Relaxed surfaces of SiO2 (P6/mmm)

Miller indices refer to the conventional cell with roughly a = 5.3 Å, c = 7.8 Å. A slab's termination, or an adsorbate's site, needn't be the most stable one. Unless it was free, the lattice is the bulk crystal's, which may come from another functional.

A (0001) slab (16 O and 8 Si atoms), relaxed in r2SCAN:
24
Lattice="5.2672 0 0 -2.6336 4.5615 0 0 0 25.9122" pbc="T T F"
O 2.634 0 6.86
O -1.317 2.281 6.86
O 1.317 2.281 6.86
Si 2.634 1.521 7.395
Si 0 3.041 7.395
O 2.634 1.521 9.007
O 0 3.041 9.007
Si 2.634 1.521 10.619
Si 0 3.041 10.619
O 2.634 0 11.154
O -1.317 2.281 11.154
O 1.317 2.281 11.154
O 2.634 0 14.758
O -1.317 2.281 14.758
O 1.317 2.281 14.758
Si 2.634 1.521 15.293
Si 0 3.041 15.293
O 2.634 1.521 16.905
O 0 3.041 16.905
Si 2.634 1.521 18.517
Si 0 3.041 18.517
O 2.634 0 19.052
O -1.317 2.281 19.052
O 1.317 2.281 19.052
